Relaxed crystal structures

Ca4MgS5 (I4/m), relaxed in r2SCAN:
{"group": "I4/m", "cell": {"a": 8.848, "c": 5.633}, "sites": [["Mg", "2a", 0, 0, 0], ["Ca", "8h", 0.2016, 0.4023, 0], ["S", "2b", 0, 0, 0.5], ["S", "8h", 0.2886, 0.0947, 0]]}

Ca4MgS5 (Immm), relaxed in r2SCAN:
{"group": "Immm", "cell": {"a": 3.95, "b": 19.791, "c": 5.636}, "sites": [["Mg", "2a", 0, 0, 0], ["Ca", "4g", 0, 0.4019, 0], ["Ca", "4g", 0, 0.1969, 0], ["S", "2c", 0.5, 0.5, 0], ["S", "4h", 0, 0.4081, 0.5], ["S", "4h", 0, 0.2008, 0.5]]}

Ca4MgS5 (I4/mmm), relaxed in r2SCANh:
{"group": "I4/mmm", "cell": {"a": 3.979, "c": 27.926}, "sites": [["Mg", "2a", 0, 0, 0], ["Ca", "4e", 0, 0, 0.1984], ["Ca", "4e", 0, 0, 0.4028], ["S", "2b", 0, 0, 0.5], ["S", "4e", 0, 0, 0.095], ["S", "4e", 0, 0, 0.3007]]}

Ca3MgS4 (P4/mmm), relaxed in r2SCANh:
{"group": "P4/mmm", "cell": {"a": 3.965, "c": 11.122}, "sites": [["Mg", "1a", 0, 0, 0], ["Ca", "2h", 0.5, 0.5, 0.2442], ["Ca", "1b", 0, 0, 0.5], ["S", "1c", 0.5, 0.5, 0], ["S", "2g", 0, 0, 0.2392], ["S", "1d", 0.5, 0.5, 0.5]]}
